Relaxed structures: P4/mmm BaNb4O6(100) on Fm-3m VN(100)

1 cell of BaNb4O6(100) on 4 of VN(100), with [010] along [001]; the film is strained by +0.1% and −1.9% in the plane and +0.6% along its normal. The learned potential PET-MAD placed the film on the substrate, for up to three pairs of terminations. DFT then relaxed up to 6 Å on each side of the interface, with the rest of the substrate held and the rest of the film rigid, and the same atoms of each slab alone.

The interface (3 Ba, 24 N, 12 Nb, 18 O and 24 V atoms), relaxed in r2SCAN+rVV10:
81
Lattice="2.8987 2.8987 0 -5.7975 5.7975 0 0 0 36" pbc="T T F"
N -2.894 2.902 6.544
N 0.005 2.902 6.544
N -5.793 5.801 6.544
N -2.894 5.801 6.544
V -1.449 1.45 6.792
V 1.45 1.45 6.792
V -4.348 4.349 6.792
V -1.449 4.349 6.792
V 0.002 2.895 8.594
V -2.897 5.794 8.594
V 0.002 5.794 8.594
V -2.897 8.693 8.594
N -1.445 1.447 8.705
N -4.344 4.346 8.705
N -1.445 4.346 8.705
N -4.344 7.245 8.705
N 0 0 10.74
V -1.449 1.449 10.74
V 1.449 1.449 10.74
N -2.899 2.899 10.74
N 0 2.899 10.74
V -4.348 4.348 10.74
V -1.449 4.348 10.74
N -2.899 5.798 10.74
N 1.321 1.431 12.719
V -2.67 2.917 12.707
V -0.22 2.878 12.726
N 1.435 4.207 12.738
N -4.207 4.361 12.747
V -2.871 5.992 12.73
V -2.906 8.484 12.736
N -1.42 4.483 12.775
N 0.028 0.081 14.749
V -4.208 7.271 14.671
V -1.432 1.521 14.778
N -2.91 2.922 14.754
N 0.037 2.9 14.774
V -1.431 4.309 14.834
N -2.883 5.781 14.784
V -1.519 7.276 14.759
V -0.036 0.038 16.731
N 1.412 1.491 16.741
V -2.632 2.867 16.699
V -0.149 2.873 16.785
N -4.303 4.329 16.779
N 1.437 4.261 16.819
N -1.404 4.478 16.811
V -2.941 5.856 16.823
Nb -4.326 4.36 18.844
O -0.03 0.057 18.924
O -2.828 2.853 18.894
O 0.006 2.873 18.872
Nb -1.443 4.361 18.879
Nb -4.291 7.217 18.873
Ba -1.417 1.445 20.963
O 1.433 1.495 21.004
O -4.309 4.339 20.988
O -1.364 4.301 21.003
Nb -2.867 5.796 20.973
O -0.011 0.042 23.073
O -2.817 2.847 23.073
O 0.034 2.893 23.099
Nb -4.311 4.343 23.094
Nb -1.436 4.364 23.094
Nb -4.293 7.222 23.089
Nb -2.863 5.792 25.14
Ba -1.411 1.444 25.178
O 1.446 1.491 25.178
O -4.321 4.348 25.189
O -1.373 4.298 25.179
O -0.009 0.04 27.249
O -2.82 2.85 27.25
Nb -1.448 4.379 27.338
Nb -4.277 7.208 27.334
O 0.036 2.893 27.375
Nb -4.313 4.347 27.36
Ba -1.41 1.444 29.275
Nb -2.865 5.797 29.293
O 1.449 1.483 29.355
O -4.317 4.346 29.43
O -1.379 4.312 29.352

The strained slab of P4/mmm BaNb4O6(100) alone (3 Ba, 12 Nb and 18 O atoms), relaxed in r2SCAN+rVV10:
33
Lattice="2.8987 2.8987 0 -5.7975 5.7975 0 0 0 25.6" pbc="T T F"
O 2.818 2.924 7.51
O -0.052 5.795 7.509
Nb -1.515 7.258 7.806
Nb 1.383 1.461 7.855
Nb -1.515 4.359 7.855
O -0.066 2.91 7.97
O 1.344 1.5 9.846
O -1.476 4.319 9.846
Nb -2.965 5.808 9.764
O -1.515 7.258 9.838
Ba 1.384 4.359 9.87
O 2.789 2.954 11.908
O -0.022 5.764 11.908
Nb 1.414 1.431 11.996
O -0.066 2.909 12.009
Nb -1.545 4.388 11.997
Nb -1.515 7.258 11.998
Nb -2.964 5.807 14.021
O 1.345 1.506 14.059
O -1.473 4.314 14.06
Ba 1.387 4.358 14.059
O -1.523 7.261 14.07
O 2.79 2.954 16.129
O -0.022 5.764 16.131
Nb 1.42 1.426 16.215
Nb -1.549 4.394 16.219
Nb -1.514 7.261 16.241
O -0.065 2.908 16.256
O 1.348 1.498 18.235
O -1.48 4.327 18.233
Ba 1.388 4.357 18.156
Nb -2.965 5.812 18.174
O -1.519 7.26 18.311
